Relaxed structures: In0.875Al0.125As0.75Sb0.25/InAs on InAs(001)

Each layer is strained to the substrate's lattice, and an alloy is one quasirandom cell.

A superlattice of the two layers (Al3As41In45Sb7), relaxed in r2SCAN:
96
Lattice="8.6069 0 0 0 8.6069 0 0 0 36.8695" pbc="T T T"
In 4.206 0.008 0.747
In 0.072 4.328 0.69
Al 4.188 4.306 0.709
In 0.089 8.584 0.688
As 2.223 4.321 2.205
Sb 6.365 4.329 2.233
As 2.123 8.597 2.34
Sb 6.478 8.588 2.332
In 2.101 2.2 3.784
In 2.159 6.413 3.838
In 6.568 2.187 3.965
In 6.443 6.428 4.047
As 0.072 2.196 5.492
Sb 4.285 2.176 5.502
As 0.055 6.43 5.456
As 4.242 6.424 5.474
In 4.218 8.502 7.05
In 0.072 8.599 6.969
In 0.003 4.335 7.058
In 4.314 4.405 7.143
As 2.137 4.315 8.58
As 2.133 8.594 8.6
As 6.478 4.42 8.665
Sb 6.458 8.505 8.684
In 2.165 2.166 10.079
In 2.152 6.438 10.098
In 6.43 2.26 10.189
Al 6.444 6.338 10.214
As 8.541 6.422 11.519
As 0.037 2.166 11.616
As 4.353 6.336 11.609
As 4.25 2.26 11.697
In 0.05 8.56 13.042
In 0.085 4.335 13.101
Al 4.197 4.32 13.08
In 4.247 8.583 13.075
As 2.245 4.346 14.595
Sb 6.362 4.325 14.618
As 2.134 8.56 14.636
Sb 6.471 8.582 14.724
In 2.111 2.158 16.09
In 2.176 6.444 16.228
In 6.562 2.187 16.347
In 6.439 6.417 16.435
As 0.101 2.17 17.818
As 0.059 6.435 17.828
Sb 4.26 2.148 17.855
As 4.251 6.45 17.88
In 0.039 8.604 19.34
In 0.046 4.304 19.378
In 4.274 4.379 19.481
In 4.28 8.523 19.479
As 6.489 4.315 20.906
As 6.498 8.591 20.897
As 2.13 4.319 20.984
As 2.121 8.587 20.964
In 6.464 2.148 22.417
In 6.49 6.455 22.447
In 2.15 2.145 22.462
In 2.127 6.458 22.502
As 4.318 2.149 23.955
As 8.599 2.15 23.968
As 4.322 6.456 23.959
As 8.597 6.454 24.015
In 4.311 0 25.481
In 8.604 0.012 25.502
In 4.31 4.302 25.483
In 8.604 4.29 25.503
As 2.157 0.003 27.005
As 6.453 0.003 27.008
As 2.156 4.3 27.011
As 6.454 4.3 27.014
In 2.149 2.148 28.533
In 6.457 2.148 28.526
In 2.147 6.459 28.529
In 6.458 6.459 28.521
As 4.309 2.149 30.034
As 4.308 6.46 30.035
As 8.599 2.14 30.055
As 8.599 6.468 30.054
In 4.315 4.302 31.538
In 4.314 0.004 31.552
In 8.589 0.001 31.602
In 8.589 4.305 31.555
As 2.157 4.301 33.028
As 2.174 0.007 33.072
As 6.423 0.006 33.13
As 6.442 4.302 33.087
In 2.186 6.439 34.547
In 2.168 2.173 34.565
In 6.42 2.172 34.644
In 6.409 6.44 34.629
As 0.031 6.456 36.029
As 0.026 2.153 36.077
As 4.254 2.254 36.181
As 4.256 6.363 36.183
